Relaxed surfaces of CsSb4Ta14W20 (P4/mmm)

Miller indices refer to the conventional cell with roughly a = 4.6 Å, c = 35.8 Å. A slab's termination, or an adsorbate's site, needn't be the most stable one. Unless it was free, the lattice is the bulk crystal's, which may come from another functional.

A (101) slab (5 Cs, 20 Sb, 70 Ta and 100 W atoms), relaxed in r2SCAN with the first 41 atoms held:
195
Lattice="4.5569 0 0 0 36.1997 0 0 0 38.7789" pbc="T T F"
W 2.278 15.056 17.027
Ta 0 16.666 17.231
W 2.278 18.275 17.435
Sb 0 1.792 17.641
W 0 19.821 17.632
W 2.278 21.364 17.827
Ta 2.278 3.666 17.878
Ta 0 22.97 18.031
Ta 0 5.312 18.087
W 2.278 24.595 18.237
W 2.278 6.922 18.292
W 0 26.122 18.431
W 0 8.45 18.485
Ta 2.278 27.732 18.636
Ta 2.278 10.074 18.692
Ta 0 29.384 18.845
W 0 11.68 18.895
W 2.278 13.224 19.091
Sb 2.278 31.253 19.082
W 0 14.769 19.287
Ta 2.278 16.379 19.492
Cs 0 34.479 19.492
W 0 17.989 19.696
Sb 2.278 1.505 19.901
W 2.278 19.534 19.892
Ta 0 3.374 20.138
W 0 21.078 20.088
Ta 2.278 5.026 20.348
Ta 2.278 22.684 20.292
W 0 24.308 20.498
W 0 6.635 20.552
W 2.278 8.163 20.746
W 2.278 25.836 20.692
Ta 0 27.446 20.896
Ta 0 9.788 20.952
Ta 2.278 29.092 21.105
W 2.278 11.393 21.156
Sb 0 30.966 21.343
W 0 12.937 21.352
W 2.278 14.483 21.548
Ta 0 16.092 21.752
Sb 0 4.608 7.223
Sb 2.278 31.083 8.232
Cs 0 0.981 8.298
Ta 2.278 5.506 8.442
Ta 0 17.895 8.454
W 2.278 19.446 8.609
Ta 0 6.991 8.831
W 0 20.891 8.838
W 2.278 22.392 8.94
Ta 0 23.934 9.033
Ta 2.278 28.393 9.239
Ta 0 29.926 9.195
W 2.278 8.394 9.315
W 2.278 25.447 9.267
W 0 26.913 9.361
W 0 9.834 9.581
Ta 2.278 11.365 9.719
W 0 12.895 10.019
Sb 2.278 3.22 10.211
W 2.278 14.366 10.239
W 0 15.853 10.355
Ta 2.278 17.428 10.438
Ta 0 4.803 10.607
W 0 19.064 10.757
W 2.278 20.603 10.964
Ta 2.278 6.33 11.112
W 0 22.158 11.143
Ta 2.278 23.728 11.329
Sb 0 31.688 11.445
W 0 7.903 11.475
W 0 25.338 11.483
Ta 2.278 30.097 11.501
W 2.278 26.86 11.575
Ta 0 28.481 11.604
W 2.278 9.399 11.758
Ta 0 10.99 12
W 2.278 12.558 12.199
W 0 14.093 12.408
W 2.278 15.624 12.572
Sb 0 2.681 12.785
Ta 0 17.22 12.773
W 2.278 18.819 12.978
Ta 2.278 4.282 13.066
W 0 20.37 13.202
Ta 0 5.861 13.414
W 2.278 21.922 13.39
Ta 0 23.536 13.575
W 2.278 7.476 13.724
W 2.278 25.181 13.74
W 0 26.721 13.86
W 0 8.998 13.984
Ta 2.278 28.358 13.96
Ta 0 29.974 14.006
Sb 2.278 31.559 14.133
Ta 2.278 10.632 14.23
W 0 12.241 14.44
Cs 0 35.059 14.445
W 2.278 13.788 14.636
W 0 15.336 14.813
Ta 2.278 16.944 15.007
W 0 18.552 15.211
Sb 2.278 2.225 15.257
W 2.278 20.099 15.408
Ta 0 3.947 15.518
W 0 21.651 15.601
Ta 2.278 5.544 15.745
Ta 2.278 23.276 15.8
W 0 7.168 15.994
W 0 24.925 15.987
W 2.278 26.46 16.142
W 2.278 8.691 16.222
Ta 0 28.096 16.304
Ta 0 10.333 16.452
Ta 2.278 29.692 16.474
Sb 0 31.4 16.649
W 2.278 11.952 16.666
W 0 13.503 16.859
W 2.278 17.703 21.929
W 0 19.257 22.115
Sb 0 1.36 22.334
W 2.278 20.805 22.316
Ta 2.278 3.064 22.51
Ta 0 22.426 22.53
Ta 0 4.663 22.678
W 2.278 6.302 22.838
W 2.278 24.067 22.761
W 0 7.836 22.997
W 0 25.592 22.989
Ta 2.278 9.484 23.186
Ta 2.278 27.214 23.238
W 0 11.109 23.381
Ta 0 28.81 23.466
W 2.278 12.658 23.571
Sb 2.278 30.53 23.726
W 0 14.206 23.778
Ta 2.278 15.815 23.971
W 0 17.418 24.163
W 2.278 18.971 24.33
W 0 20.516 24.534
Cs 0 33.896 24.535
Ta 2.278 22.127 24.75
Sb 2.278 1.199 24.852
Ta 0 2.785 24.978
Ta 2.278 4.403 25.022
W 0 23.759 24.998
W 0 6.041 25.122
W 2.278 7.578 25.241
W 2.278 25.281 25.258
Ta 0 9.224 25.4
W 2.278 10.843 25.592
Ta 0 26.894 25.571
W 0 12.394 25.792
Ta 2.278 28.474 25.92
W 2.278 13.948 26.015
Ta 0 15.535 26.225
Sb 0 30.071 26.199
W 2.278 17.125 26.399
W 0 18.661 26.565
W 2.278 20.199 26.769
Ta 0 21.766 26.977
W 2.278 23.355 27.225
Ta 0 4.28 27.38
W 2.278 5.898 27.402
Sb 0 1.075 27.541
Ta 2.278 2.666 27.478
W 0 7.428 27.501
W 0 24.851 27.51
Ta 2.278 9.032 27.65
W 0 10.619 27.839
Ta 2.278 26.424 27.873
W 2.278 12.161 28.012
W 0 13.743 28.315
Ta 0 27.95 28.379
Ta 2.278 15.322 28.462
W 0 16.898 28.608
W 2.278 18.388 28.713
Sb 2.278 29.53 28.776
W 0 19.864 28.948
Ta 2.278 21.381 29.257
W 0 22.917 29.402
W 0 5.846 29.621
Ta 2.278 4.37 29.742
W 2.278 7.305 29.708
W 2.278 24.358 29.666
Ta 0 2.832 29.794
Ta 0 8.815 29.956
W 2.278 10.369 30.021
W 0 11.841 30.123
Ta 0 25.757 30.152
W 2.278 13.238 30.28
Ta 2.278 27.242 30.544
Cs 0 31.753 30.71
Sb 2.278 1.691 30.764
Sb 0 28.135 31.768

A (112) slab (4 Cs, 16 Sb, 56 Ta and 80 W atoms), relaxed in r2SCAN with the first 58 atoms held:
156
Lattice="6.4444 0 0 0 36.4854 0 0 0 28.8702" pbc="T T F"
W 1.611 20.913 12.1
W 4.833 20.913 12.1
W 0 12.836 12.288
W 3.222 12.836 12.288
Ta 1.611 4.702 12.465
Ta 4.833 4.702 12.465
W 1.611 24.117 12.675
W 4.833 24.117 12.675
Ta 0 15.966 12.849
Ta 3.222 15.966 12.849
Cs 0 34.209 12.849
W 1.611 7.815 13.023
W 4.833 7.815 13.023
Ta 1.611 27.231 13.234
Ta 4.833 27.231 13.234
W 0 19.097 13.411
W 3.222 19.097 13.411
W 1.611 11.02 13.599
W 4.833 11.02 13.599
Ta 0 2.778 13.756
Ta 3.222 2.783 13.757
Sb 1.611 30.723 13.861
Sb 4.833 30.723 13.861
Ta 0 22.222 13.972
Ta 3.222 22.221 13.972
W 1.611 14.085 14.149
W 4.833 14.085 14.149
W 0 6.014 14.337
W 3.222 6.014 14.337
W 0 25.349 14.533
W 3.222 25.349 14.533
W 1.611 17.279 14.722
W 4.833 17.279 14.722
Ta 0 9.142 14.898
Ta 3.222 9.142 14.898
Sb 1.611 0.64 15.01
Sb 4.833 0.64 15.01
Ta 0 28.58 15.113
Ta 3.222 28.585 15.114
W 1.611 20.343 15.272
W 4.833 20.343 15.272
W 0 12.267 15.459
W 3.222 12.267 15.459
Ta 1.611 4.133 15.636
Ta 4.833 4.133 15.636
W 1.611 23.548 15.847
W 4.833 23.548 15.847
Ta 0 15.397 16.021
Ta 3.222 15.397 16.021
Cs 3.222 33.64 16.021
W 1.611 7.246 16.195
W 4.833 7.246 16.195
Ta 1.611 26.662 16.405
Ta 4.833 26.662 16.405
W 0 18.527 16.583
W 3.222 18.527 16.583
W 1.611 10.451 16.77
W 4.833 10.451 16.77
Sb 1.568 3.302 7.759
Sb 4.876 3.302 7.759
Ta 0 28.801 8.199
Ta 3.222 28.802 8.203
W 0 26.228 8.338
W 3.222 26.22 8.317
Cs 3.222 36.373 8.358
W 1.72 18.6 8.565
W 4.725 18.6 8.565
Ta 0 10.261 8.665
Ta 3.222 10.281 8.68
W 1.338 21.346 9.02
W 5.106 21.346 9.02
Ta 1.706 5.641 9.342
Ta 4.738 5.641 9.342
W 3.222 13.254 9.321
W 0 13.539 9.35
W 1.623 24.573 9.521
W 4.821 24.573 9.521
Ta 0 16.605 9.612
Ta 3.222 16.593 9.636
Sb 1.611 30.666 9.781
Sb 4.833 30.666 9.781
W 1.591 8.515 9.871
W 4.854 8.515 9.871
Ta 1.613 27.64 10.046
Ta 4.831 27.64 10.046
Ta 0 3.639 10.22
Ta 3.222 3.602 10.214
W 3.222 19.668 10.303
W 1.604 11.6 10.423
W 4.84 11.6 10.423
W 0 19.616 10.352
Ta 0 22.777 10.824
Ta 3.222 22.75 10.752
W 1.611 14.693 10.944
W 4.834 14.693 10.944
W 0 6.68 11.171
W 3.222 6.68 11.215
W 3.222 25.85 11.382
W 0 25.853 11.385
Sb 1.6 1.686 11.591
Sb 4.845 1.686 11.591
W 1.625 17.817 11.563
W 4.82 17.817 11.563
Ta 0 9.748 11.746
Ta 3.222 9.747 11.745
Ta 0 29.222 11.833
Ta 3.222 29.225 11.826
Ta 0 2.138 17.044
Ta 3.222 2.141 17.037
Ta 0 21.616 17.126
Ta 3.222 21.615 17.124
W 1.598 13.546 17.307
W 4.847 13.546 17.307
Sb 1.623 29.677 17.279
Sb 4.822 29.677 17.279
W 0 5.514 17.488
W 3.222 5.51 17.486
W 0 24.683 17.655
W 3.222 24.683 17.699
W 1.612 16.67 17.926
W 4.833 16.67 17.926
Ta 3.222 8.586 18.047
Ta 0 8.613 18.118
W 1.618 19.763 18.447
W 4.826 19.763 18.447
W 3.222 11.747 18.518
W 0 11.695 18.567
Ta 3.222 27.724 18.651
Ta 0 27.761 18.657
Ta 1.609 3.723 18.824
Ta 4.835 3.723 18.824
W 1.632 22.848 18.999
W 4.813 22.848 18.999
Sb 1.611 0.697 19.089
Sb 4.834 0.697 19.089
Ta 0 14.77 19.234
W 1.599 6.79 19.349
W 4.845 6.79 19.349
Ta 3.222 14.758 19.258
W 3.222 17.824 19.521
W 0 18.109 19.549
Ta 1.516 25.722 19.528
Ta 4.928 25.722 19.528
W 1.884 10.017 19.85
W 4.56 10.017 19.85
Ta 0 21.083 20.19
Ta 3.222 21.102 20.205
W 1.503 12.763 20.305
W 4.942 12.763 20.305
W 3.222 5.135 20.533
Cs 0 31.475 20.513
W 0 5.143 20.553
Ta 0 2.562 20.667
Ta 3.222 2.562 20.672
Sb 1.654 28.061 21.111
Sb 4.791 28.061 21.111

A (111) slab (4 Cs, 16 Sb, 56 Ta and 80 W atoms), relaxed in r2SCAN with the first 62 atoms held:
156
Lattice="6.4444 0 0 3.2222 36.056 0 0 0 30.0723" pbc="T T F"
W 1.611 15.836 12.568
W 4.833 15.836 12.568
Cs 3.222 35.48 12.713
W 4.833 19.068 12.858
W 8.055 19.068 12.858
W 4.833 22.169 13.137
W 8.055 22.169 13.137
Ta 3.222 4.544 13.173
Ta 6.444 4.539 13.172
W 4.833 25.412 13.428
W 8.055 25.412 13.428
W 3.222 7.813 13.466
W 6.444 7.814 13.466
Ta 4.833 28.563 13.71
Ta 8.055 28.563 13.71
Ta 3.222 10.978 13.75
Ta 6.444 10.978 13.75
W 3.222 14.14 14.034
W 6.444 14.14 14.034
Sb 4.833 32.097 14.027
Sb 8.055 32.097 14.027
Ta 3.222 17.308 14.318
Ta 6.444 17.308 14.318
Sb 1.611 2.519 14.609
Sb 4.833 2.519 14.609
W 3.222 20.476 14.602
W 6.444 20.476 14.602
Ta 1.611 6.053 14.926
Ta 4.833 6.053 14.926
Ta 3.222 23.638 14.886
Ta 6.444 23.638 14.886
W 1.611 9.204 15.208
W 4.833 9.204 15.208
W 3.222 26.803 15.17
W 6.444 26.802 15.17
W 1.611 12.447 15.499
W 4.833 12.447 15.499
Ta 3.222 30.072 15.463
Ta 6.444 30.077 15.464
W 1.611 15.548 15.778
W 4.833 15.548 15.778
Cs 6.444 35.192 15.923
W 4.833 18.78 16.068
W 8.055 18.78 16.068
W 4.833 21.882 16.346
W 8.055 21.882 16.346
Ta 3.222 4.251 16.382
Ta 6.444 4.256 16.382
W 4.833 25.125 16.637
W 8.055 25.125 16.637
W 3.222 7.526 16.675
W 6.444 7.525 16.675
Ta 4.833 28.275 16.92
Ta 8.055 28.275 16.92
Ta 3.222 10.691 16.959
Ta 6.444 10.69 16.959
W 3.222 13.852 17.243
W 6.444 13.852 17.243
Sb 4.833 31.809 17.237
Sb 8.055 31.809 17.237
Ta 3.222 17.02 17.527
Ta 6.444 17.02 17.527
Sb 1.542 4.739 7.06
Sb 4.902 4.74 7.06
Cs 3.223 1.379 7.871
Ta 1.785 7.196 8.414
Ta 4.66 7.196 8.415
W 1.333 9.993 8.91
W 5.112 9.993 8.91
W 1.891 13.165 9.195
W 4.554 13.165 9.195
W 5.117 16.028 9.441
W 7.771 16.028 9.441
Ta 3.222 5.158 9.467
Ta 6.444 5.238 9.506
W 5.116 19.447 9.749
W 7.773 19.447 9.749
Sb 4.899 31.396 9.868
Sb 7.99 31.396 9.868
W 4.563 22.295 10.015
W 8.326 22.295 10.015
W 6.444 8.244 10.301
W 3.222 8.278 10.321
W 5.096 25.65 10.348
W 7.793 25.65 10.348
Ta 4.652 28.652 10.534
Ta 8.236 28.652 10.535
Ta 3.222 11.306 10.563
Ta 6.444 11.411 10.603
W 6.444 14.431 10.903
W 3.222 14.483 10.896
Sb 1.595 3.366 11.026
Sb 4.85 3.366 11.026
Ta 3.222 17.607 11.044
Ta 6.444 17.599 11.137
W 3.222 20.717 11.457
W 6.444 20.768 11.464
Ta 1.625 6.375 11.607
Ta 4.82 6.375 11.607
Ta 3.222 23.93 11.662
Ta 6.444 23.86 11.68
W 1.597 9.528 12.035
W 4.847 9.528 12.035
W 3.222 27.033 12.006
W 6.444 27.074 12.006
Ta 6.445 30.318 12.103
Ta 3.222 30.41 12.087
W 1.637 12.748 12.319
W 4.808 12.748 12.319
W 3.222 20.197 17.769
W 6.444 20.168 17.774
Ta 3.222 23.314 18.064
Ta 6.444 23.331 18.052
Ta 1.612 5.877 18.161
Ta 4.833 5.877 18.162
W 3.222 26.467 18.341
W 6.444 26.465 18.342
W 1.614 8.94 18.384
W 4.83 8.939 18.385
Sb 1.59 2.924 18.543
Sb 4.854 2.925 18.543
W 1.619 12.127 18.724
W 4.826 12.127 18.724
Ta 3.222 29.749 18.816
Ta 6.444 29.779 18.835
W 1.592 15.262 18.992
W 4.853 15.262 18.992
W 4.814 18.484 19.271
W 8.075 18.484 19.271
W 4.844 21.599 19.549
W 8.045 21.599 19.549
W 4.836 24.771 19.779
W 8.053 24.771 19.779
W 3.221 7.352 19.927
W 6.446 7.495 19.928
Ta 3.222 10.193 20.05
Ta 3.222 4.825 20.072
Ta 6.445 4.936 20.093
Ta 6.444 10.343 20.093
Cs 3.222 33.929 20.087
W 6.445 13.369 20.234
Ta 4.834 27.8 20.152
Ta 8.054 27.801 20.152
W 3.222 13.747 20.26
Ta 3.222 16.562 20.631
Ta 6.444 16.922 20.671
W 6.444 19.759 20.782
W 3.222 20.122 20.824
Ta 3.222 23.091 21.236
Ta 6.444 23.24 21.208
Sb 4.819 30.591 21.172
Sb 8.069 30.591 21.172
W 3.222 25.865 21.581
W 6.445 25.989 21.609
Ta 3.222 28.326 22.249
Ta 6.444 28.42 22.254

A (111) slab (4 Cs, 16 Sb, 56 Ta and 80 W atoms), relaxed in r2SCAN with the first 57 atoms held:
156
Lattice="6.4444 0 0 3.2222 36.056 0 0 0 29.0722" pbc="T T F"
Ta 3.222 11.266 12.436
Ta 6.444 11.266 12.436
Ta 4.833 28.851 12.396
Ta 8.055 28.851 12.396
W 3.222 14.428 12.72
W 6.444 14.428 12.72
Sb 4.833 32.385 12.713
Sb 8.055 32.385 12.713
Ta 3.222 17.596 13.004
Ta 6.444 17.596 13.004
Sb 1.611 2.807 13.295
Sb 4.833 2.807 13.295
W 3.222 20.764 13.288
W 6.444 20.764 13.288
Ta 1.611 6.341 13.612
Ta 4.833 6.341 13.612
Ta 3.222 23.926 13.572
Ta 6.444 23.926 13.572
W 1.611 9.492 13.894
W 4.833 9.492 13.894
W 3.222 27.09 13.856
W 6.444 27.091 13.856
Ta 3.222 30.365 14.15
Ta 6.444 30.36 14.149
W 1.611 12.735 14.185
W 4.833 12.735 14.185
W 1.611 15.836 14.464
W 4.833 15.836 14.464
Cs 3.222 35.48 14.609
W 4.833 19.068 14.754
W 8.055 19.068 14.754
W 4.833 22.169 15.032
W 8.055 22.169 15.032
Ta 3.222 4.544 15.068
Ta 6.444 4.539 15.068
W 4.833 25.412 15.323
W 8.055 25.412 15.323
W 3.222 7.813 15.361
W 6.444 7.814 15.361
Ta 3.222 10.978 15.645
Ta 6.444 10.978 15.645
Ta 4.833 28.563 15.606
Ta 8.055 28.563 15.606
W 3.222 14.14 15.929
W 6.444 14.14 15.929
Sb 4.833 32.097 15.923
Sb 8.055 32.097 15.923
Ta 3.222 17.308 16.213
Ta 6.444 17.308 16.213
Sb 1.611 2.519 16.504
Sb 4.833 2.519 16.504
W 3.222 20.476 16.497
W 6.444 20.476 16.497
Ta 1.611 6.053 16.821
Ta 4.833 6.053 16.821
Ta 3.222 23.638 16.781
Ta 6.444 23.638 16.781
Cs 3.222 29.158 5.73
Ta 3.222 6.214 8.286
Ta 6.444 6.172 8.284
W 4.698 19.863 8.512
W 8.191 19.863 8.512
Sb 4.785 31.571 8.483
Sb 8.104 31.571 8.483
W 5.115 22.644 8.733
W 7.774 22.644 8.733
W 6.444 8.612 8.912
W 3.223 8.667 8.925
W 4.551 25.917 9.001
W 8.338 25.916 9.001
Ta 5.021 28.812 9.22
Ta 7.868 28.811 9.22
Ta 3.222 11.409 9.295
Ta 6.444 11.357 9.297
Sb 1.618 3.987 9.388
Sb 4.827 3.987 9.388
W 6.444 14.855 9.748
Ta 3.222 17.939 9.747
Ta 6.444 17.958 9.713
W 3.222 14.6 9.754
Cs 6.444 34.882 10.101
W 6.444 21.025 10.203
W 3.222 21.061 10.174
Ta 1.61 6.79 10.383
Ta 4.834 6.79 10.383
Ta 3.222 24.136 10.383
Ta 6.444 24.227 10.384
W 1.609 9.818 10.737
W 4.836 9.818 10.737
W 3.222 27.334 10.71
W 6.444 27.276 10.728
Ta 3.222 30.589 10.774
Ta 6.445 30.625 10.754
W 1.6 13.019 10.945
W 4.845 13.019 10.945
W 1.613 16.153 11.221
W 4.832 16.153 11.221
W 4.823 19.327 11.562
W 8.066 19.327 11.562
Ta 3.222 4.831 11.707
Ta 6.444 4.825 11.701
W 4.852 22.464 11.871
W 8.036 22.464 11.871
W 4.817 25.679 12.139
W 8.072 25.679 12.139
W 3.222 8.131 12.19
W 6.444 8.135 12.19
W 3.222 26.769 17.028
W 6.444 26.773 17.028
W 1.597 9.215 17.082
W 4.848 9.215 17.082
W 1.63 12.441 17.346
W 4.814 12.441 17.346
Ta 3.222 30.079 17.516
Ta 6.444 30.072 17.509
W 1.599 15.579 17.654
W 4.845 15.579 17.654
W 4.835 18.752 17.996
W 8.054 18.752 17.996
W 4.822 21.886 18.273
W 8.067 21.886 18.273
Ta 6.444 4.309 18.441
Ta 3.222 4.242 18.453
W 3.222 7.601 18.512
W 6.444 7.558 18.523
W 4.831 25.087 18.48
W 8.058 25.087 18.48
Ta 3.222 10.681 18.835
Ta 6.444 10.765 18.826
Ta 4.832 28.115 18.834
Ta 8.056 28.115 18.834
W 6.444 13.847 19.046
W 3.222 13.89 19.006
Cs 6.445 36.004 19.147
Ta 3.222 16.95 19.501
Ta 6.444 16.97 19.474
W 3.222 20.052 19.47
W 6.444 20.302 19.463
Sb 4.84 30.918 19.828
Sb 8.049 30.917 19.828
Ta 3.222 23.547 19.918
Ta 6.444 23.496 19.921
Ta 1.79 6.002 19.998
Ta 4.655 6.002 19.998
W 1.346 9 20.18
W 5.097 9 20.18
W 6.444 26.242 20.292
W 3.222 26.293 20.304
W 1.887 12.293 20.478
W 4.557 12.293 20.478
Sb 1.547 3.273 20.701
Sb 4.897 3.273 20.701
W 1.486 15.054 20.708
W 4.958 15.054 20.708
Ta 3.222 28.734 20.933
Ta 6.444 28.694 20.932

A (114) slab (4 Cs, 16 Sb, 56 Ta and 80 W atoms), relaxed in r2SCAN with the first 58 atoms held:
156
Lattice="6.4444 0 0 0 38.1546 0 0 0 28.0742" pbc="T T F"
Ta 1.611 29.033 11.74
Ta 4.833 29.033 11.74
Sb 1.611 1.428 12.103
Sb 4.833 1.428 12.103
W 0 6.839 12.333
W 3.222 6.84 12.333
W 1.611 11.898 12.437
W 4.833 11.898 12.437
Ta 0 16.9 12.521
Ta 3.222 16.9 12.521
Cs 0 35.978 12.521
W 1.611 21.903 12.604
W 4.833 21.903 12.604
W 0 26.962 12.708
W 3.222 26.961 12.708
Sb 1.611 32.373 12.939
Sb 4.833 32.373 12.939
Ta 1.611 4.768 13.302
Ta 4.833 4.768 13.302
Ta 0 9.83 13.407
Ta 3.222 9.83 13.407
W 1.611 14.829 13.489
W 4.833 14.829 13.489
W 0 19.894 13.595
W 3.222 19.894 13.595
W 1.611 24.967 13.704
W 4.833 24.967 13.704
Ta 0 30.051 13.817
Ta 3.222 30.055 13.819
Ta 0 2.657 14.256
Ta 3.222 2.662 14.257
W 1.611 7.745 14.37
W 4.833 7.745 14.37
W 0 12.818 14.479
W 3.222 12.818 14.479
W 1.611 17.883 14.585
W 4.833 17.883 14.585
Ta 0 22.882 14.667
Ta 3.222 22.882 14.668
Ta 1.611 27.944 14.773
Ta 4.833 27.944 14.773
Sb 1.611 0.34 15.136
Sb 4.833 0.34 15.136
W 0 5.751 15.366
W 3.222 5.751 15.366
W 1.611 10.81 15.47
W 4.833 10.81 15.47
Ta 0 15.812 15.553
Ta 3.222 15.812 15.553
W 1.611 20.814 15.637
W 4.833 20.814 15.637
Cs 3.222 34.889 15.553
W 0 25.872 15.741
W 3.222 25.873 15.741
Sb 1.611 31.284 15.971
Sb 4.833 31.284 15.971
Ta 1.611 3.68 16.334
Ta 4.833 3.68 16.334
Ta 0 5.691 8.075
Ta 3.222 5.693 8.075
W 1.612 9.915 8.519
W 4.832 9.915 8.519
Sb 1.608 3.33 8.636
Sb 4.837 3.33 8.636
W 0 14.882 8.678
W 3.222 14.882 8.678
Ta 1.609 29.847 8.749
Ta 4.835 29.847 8.749
W 1.611 20.093 8.761
W 4.834 20.093 8.761
Ta 0 24.962 8.767
Ta 3.222 24.96 8.767
Sb 1.611 32.676 8.759
Sb 4.834 32.676 8.759
Cs 3.222 38.037 8.877
W 0 8.071 9.322
W 3.222 8.071 9.325
W 1.611 13.034 9.442
W 4.833 13.034 9.442
Ta 0 18.045 9.469
Ta 3.222 18.045 9.468
W 1.611 22.988 9.594
W 4.834 22.988 9.594
W 0 27.981 9.741
W 3.222 27.983 9.74
Ta 1.611 5.918 10.246
Ta 4.834 5.918 10.246
Ta 0 10.957 10.37
Ta 3.222 10.957 10.37
W 1.611 15.941 10.45
W 4.833 15.941 10.45
W 0 20.976 10.598
W 3.222 20.976 10.598
Ta 0 31.127 10.62
Ta 3.222 31.126 10.616
W 1.611 26.011 10.667
W 4.833 26.011 10.667
Ta 0 3.727 11.11
Ta 3.222 3.737 11.121
W 1.611 8.851 11.38
W 4.833 8.851 11.38
W 0 13.902 11.504
W 3.222 13.903 11.504
W 1.611 18.955 11.572
W 4.833 18.955 11.572
Ta 0 23.957 11.655
Ta 3.222 23.957 11.655
Ta 0 8.756 16.419
Ta 3.222 8.755 16.419
W 1.611 13.758 16.502
W 4.833 13.758 16.502
W 0 18.81 16.57
W 3.222 18.81 16.57
W 1.611 23.862 16.694
W 4.833 23.862 16.694
Ta 0 28.976 16.954
Ta 3.222 28.985 16.964
W 1.611 6.701 17.408
W 4.833 6.701 17.408
Ta 0 1.586 17.458
Ta 3.222 1.585 17.454
W 0 11.736 17.476
W 3.222 11.736 17.476
W 1.611 16.771 17.624
W 4.833 16.771 17.624
Ta 0 21.755 17.704
Ta 3.222 21.755 17.704
Ta 1.612 26.794 17.828
Ta 4.833 26.794 17.828
W 0 4.73 18.334
W 3.222 4.731 18.333
W 1.611 9.724 18.48
W 4.833 9.724 18.48
Ta 0 14.668 18.606
Ta 3.222 14.667 18.606
W 1.611 19.678 18.632
W 4.833 19.678 18.632
W 0 24.641 18.75
W 3.222 24.641 18.753
Cs 0 32.83 19.197
Sb 1.611 0.036 19.315
Sb 4.833 0.036 19.315
Ta 1.613 2.865 19.325
Ta 4.831 2.865 19.325
Ta 0 7.752 19.307
Ta 3.222 7.751 19.307
W 1.611 12.619 19.313
W 4.833 12.619 19.313
W 0 17.83 19.396
W 3.222 17.831 19.396
Sb 1.615 29.382 19.439
Sb 4.83 29.382 19.439
W 1.61 22.798 19.556
W 4.834 22.798 19.556
Ta 0 27.019 19.999
Ta 3.222 27.021 20

A (110) slab (4 Cs, 16 Sb, 56 Ta and 80 W atoms), relaxed in r2SCAN with the first 59 atoms held:
156
Lattice="6.4444 0 0 0 35.9117 0 0 0 29.2688" pbc="T T F"
Sb 1.611 3.252 13.023
Sb 4.833 3.252 13.023
Ta 1.611 6.801 13.023
Ta 4.833 6.801 13.023
W 1.611 9.964 13.023
W 4.833 9.964 13.023
W 1.611 13.22 13.023
W 4.833 13.22 13.023
W 1.611 16.333 13.023
W 4.833 16.333 13.023
W 1.611 19.578 13.023
W 4.833 19.578 13.023
W 1.611 22.692 13.023
W 4.833 22.692 13.023
W 1.611 25.948 13.023
W 4.833 25.948 13.023
Ta 1.611 29.111 13.023
Ta 4.833 29.111 13.023
Sb 1.611 32.66 13.023
Sb 4.833 32.66 13.023
Cs 0 0 14.634
Ta 0 5.136 14.634
Ta 3.222 5.141 14.634
W 0 8.423 14.634
W 3.222 8.423 14.634
Ta 0 11.601 14.634
Ta 3.222 11.601 14.634
W 0 14.775 14.634
W 3.222 14.775 14.634
Ta 0 17.956 14.634
Ta 3.222 17.956 14.634
W 0 21.136 14.634
W 3.222 21.136 14.634
Ta 0 24.311 14.634
Ta 3.222 24.311 14.634
W 0 27.488 14.634
W 3.222 27.489 14.634
Ta 0 30.776 14.634
Ta 3.222 30.771 14.634
Sb 1.611 3.252 16.245
Sb 4.833 3.252 16.245
Ta 1.611 6.801 16.245
Ta 4.833 6.801 16.245
W 1.611 9.964 16.245
W 4.833 9.964 16.245
W 1.611 13.22 16.245
W 4.833 13.22 16.245
W 1.611 16.333 16.245
W 4.833 16.333 16.245
W 1.611 19.578 16.245
W 4.833 19.578 16.245
W 1.611 22.692 16.245
W 4.833 22.692 16.245
W 1.611 25.948 16.245
W 4.833 25.948 16.245
Ta 1.611 29.111 16.245
Ta 4.833 29.111 16.245
Sb 1.611 32.66 16.245
Sb 4.833 32.66 16.245
Cs 0 0 8.003
Sb 1.568 4.2 8.971
Sb 4.876 4.2 8.971
Sb 1.568 31.711 8.971
Sb 4.876 31.711 8.971
Ta 1.777 6.917 9.86
Ta 4.667 6.917 9.86
W 1.357 9.983 9.942
W 5.087 9.983 9.942
W 1.887 13.367 9.902
W 4.557 13.367 9.902
W 1.369 16.171 9.902
W 5.075 16.171 9.902
W 1.369 19.74 9.902
W 5.075 19.74 9.902
W 1.887 22.545 9.902
W 4.557 22.545 9.902
W 1.357 25.929 9.942
W 5.087 25.929 9.942
Ta 1.777 28.995 9.86
Ta 4.667 28.995 9.86
Ta 3.222 5.08 11.253
Ta 0 5.179 11.257
Ta 3.222 17.956 11.338
Ta 0 30.733 11.257
Ta 3.222 30.832 11.253
Cs 3.222 0 11.421
W 3.222 8.454 11.446
Ta 3.222 11.586 11.398
Ta 0 11.656 11.419
Ta 0 17.956 11.401
Ta 0 24.256 11.419
Ta 3.222 24.326 11.398
W 3.222 27.458 11.446
W 0 8.422 11.45
W 0 14.763 11.484
W 3.222 14.812 11.493
W 0 21.149 11.484
W 3.222 21.1 11.493
W 0 27.49 11.45
W 0 8.475 17.824
W 3.222 8.472 17.822
Ta 0 11.641 17.831
Ta 3.222 11.629 17.822
W 0 14.775 17.815
W 3.222 14.793 17.82
Ta 0 17.956 17.82
Ta 3.222 17.956 17.847
W 0 21.137 17.815
W 3.222 21.119 17.82
Ta 0 24.27 17.831
Ta 3.222 24.283 17.822
W 0 27.437 17.824
W 3.222 27.44 17.822
Ta 0 5.143 18.005
Ta 3.222 5.122 18.011
Ta 0 30.769 18.005
Ta 3.222 30.789 18.011
Cs 3.222 0 18.599
W 1.616 10.035 19.408
W 4.828 10.035 19.408
W 1.616 25.877 19.408
W 4.828 25.877 19.408
Ta 1.612 6.973 19.499
Ta 4.832 6.973 19.499
W 1.631 13.228 19.475
W 4.813 13.228 19.475
W 1.591 16.359 19.451
W 4.854 16.359 19.451
W 1.591 19.553 19.451
W 4.854 19.553 19.451
W 1.631 22.684 19.475
W 4.813 22.684 19.475
Ta 1.612 28.939 19.499
Ta 4.832 28.939 19.499
Sb 1.589 4.086 20.247
Sb 4.855 4.086 20.247
Sb 1.589 31.826 20.247
Sb 4.855 31.826 20.247
W 0 14.61 20.842
W 0 21.302 20.842
W 3.222 15.016 20.863
W 3.222 20.896 20.863
Ta 3.222 11.428 20.966
Ta 0 11.583 20.991
Ta 0 17.956 20.972
Ta 3.222 17.956 21.031
Ta 0 24.328 20.991
Ta 3.222 24.484 20.966
W 3.222 8.625 21.107
W 0 8.771 21.09
W 0 27.141 21.09
W 3.222 27.287 21.107
Ta 3.222 6.142 21.532
Ta 0 6.257 21.537
Ta 0 29.655 21.537
Ta 3.222 29.77 21.532
